Relaxed surfaces of TlNbO3 (Amm2)

Miller indices refer to the conventional cell with roughly a = 4.0 Å, b = 5.9 Å, c = 6.0 Å. A slab's termination, or an adsorbate's site, needn't be the most stable one. Unless it was free, the lattice is the bulk crystal's, which may come from another functional.

A (011) slab (4 Nb, 12 O and 4 Tl atoms), relaxed in r2SCAN with the first 10 atoms held:
20
Lattice="3.9619 0 0 0 4.2036 0 0 0 29.666" pbc="T T F"
Tl 0 0.024 11.593
O 1.981 2.242 11.797
Nb 1.981 2.087 13.635
O 1.981 0.252 13.809
O 0 2.324 13.869
Tl 0 0.069 15.797
O 1.981 2.287 16.001
Nb 1.981 2.132 17.838
O 1.981 0.297 18.012
O 0 2.369 18.073
Tl 0 4.051 7.26
O 1.981 2.253 7.632
Nb 1.981 2.046 9.424
O 1.981 0.183 9.528
O 0 2.291 9.632
Tl 0 0.13 20.055
O 1.981 2.333 20.185
Nb 1.981 2.212 22.01
O 1.981 0.419 22.275
O 0 2.468 22.349

A (010) slab (5 Nb, 15 O and 5 Tl atoms), relaxed in r2SCAN:
25
Lattice="3.9619 0 0 0 5.9765 0 0 0 29.4356" pbc="T T F"
O 1.981 4.994 7.479
Tl 0 3.408 7.599
O 0 0.179 8.978
Nb 1.981 5.85 9.096
O 1.981 1.655 10.241
O 1.981 4.491 10.307
Nb 1.981 2.796 11.692
O 0 3.106 11.766
Tl 0 5.872 11.878
O 1.981 1.606 13.13
O 1.981 4.617 13.31
O 0 0.157 14.718
Tl 0 2.883 14.718
Nb 1.981 5.803 14.718
O 1.981 4.617 16.126
O 1.981 1.606 16.305
Tl 0 5.872 17.557
Nb 1.981 2.796 17.744
O 0 3.106 17.669
O 1.981 4.491 19.128
O 1.981 1.655 19.195
Nb 1.981 5.85 20.339
O 0 0.179 20.458
Tl 0 3.408 21.837
O 1.981 4.994 21.957

A (211) slab (12 Nb, 36 O and 12 Tl atoms), relaxed in r2SCAN with the first 24 atoms held:
60
Lattice="8.4073 0 0 0.0899 9.2936 0 0 0 25.5316" pbc="T T F"
Tl 0.021 0.019 10.887
Tl 4.225 0.019 10.887
O 2.052 4.481 10.974
O 6.255 4.481 10.974
O 4.042 2.661 11.831
O 8.245 2.661 11.831
Nb 2.206 2.819 11.757
Nb 6.41 2.819 11.757
O 2.014 7.254 11.857
O 6.218 7.254 11.857
Tl 0.066 5.51 12.679
Tl 4.27 5.51 12.679
O 2.007 0.679 12.766
O 6.21 0.679 12.766
Nb 2.251 8.31 13.549
Nb 6.455 8.31 13.549
O 1.969 3.451 13.649
O 6.173 3.451 13.649
O 4.087 8.153 13.623
O 8.29 8.153 13.623
Tl 0.021 1.708 14.471
Tl 4.225 1.708 14.471
O 2.052 6.17 14.558
O 6.255 6.17 14.558
O 2.778 1.251 7.22
O 5.526 1.26 7.219
Tl 8.393 4.38 7.36
O 8.339 0.914 7.872
Tl 4.222 3.776 8.253
O 1.961 5.402 8.404
O 6.334 5.376 8.387
Nb 1.745 0.686 8.474
Nb 6.533 0.676 8.486
O 2.142 8.194 9.036
O 6.243 8.191 9.028
Nb 2.276 6.363 9.892
Nb 6.486 6.365 9.89
O 1.999 1.788 10.01
O 6.193 1.78 10.011
O 4.1 6.316 9.991
O 8.3 6.446 10.029
Nb 6.461 4.544 15.425
Nb 2.152 4.566 15.441
O 4.038 4.293 15.523
O 8.322 4.352 15.483
O 2.027 8.894 15.478
O 6.231 8.885 15.479
O 6.337 2.545 16.438
O 1.877 2.476 16.537
Tl 4.382 6.941 16.494
Nb 2.35 0.735 16.966
Nb 5.973 0.803 16.952
Tl 0.17 7.247 17.05
O 6.126 5.159 17.149
O 1.956 5.149 17.199
O 4.169 0.742 17.612
O 7.045 0.307 18.221
Tl 0.07 3.574 18.167
Tl 4.176 3.935 18.202
O 1.388 0.137 18.282

A (100) slab (8 Nb, 24 O and 8 Tl atoms), relaxed in r2SCAN:
40
Lattice="4.2036 0 0 0.0899 8.4068 0 0 0 30.6277" pbc="T T F"
Tl 4.24 8.256 7.146
O 1.99 6.612 7.425
O 1.942 0.575 8.936
O 2.006 4.248 9.063
Nb 2.205 6.109 9.106
O 4.072 2.37 9.309
O 4.066 6.399 9.266
Nb 2.258 2.28 9.527
Tl 0.065 0.07 11.132
O 2.022 6.421 11.311
O 2.02 2.18 11.377
Tl 0.079 4.432 11.355
Nb 2.268 6.63 13.215
O 2.025 0.059 13.295
O 4.079 2.213 13.338
O 2.078 4.228 13.318
O 4.112 6.444 13.285
Nb 2.252 2.385 13.431
Tl 0.056 0.244 15.316
O 2.007 2.177 15.336
Tl 0.101 4.447 15.312
O 2.052 6.38 15.292
Nb 2.297 6.589 17.196
O 2.033 0.025 17.31
O 4.067 2.24 17.342
O 2.07 4.262 17.332
O 4.124 6.416 17.29
Nb 2.223 2.427 17.413
Tl 0.034 0.229 19.272
O 1.977 2.218 19.317
O 2.065 6.383 19.251
Tl 0.11 4.274 19.495
Nb 2.303 6.484 21.101
O 4.117 6.573 21.319
O 4.021 2.196 21.362
Nb 2.16 1.905 21.522
O 1.961 0.044 21.564
O 1.987 4.778 21.691
O 1.945 2.409 23.202
Tl 4.195 4.052 23.481
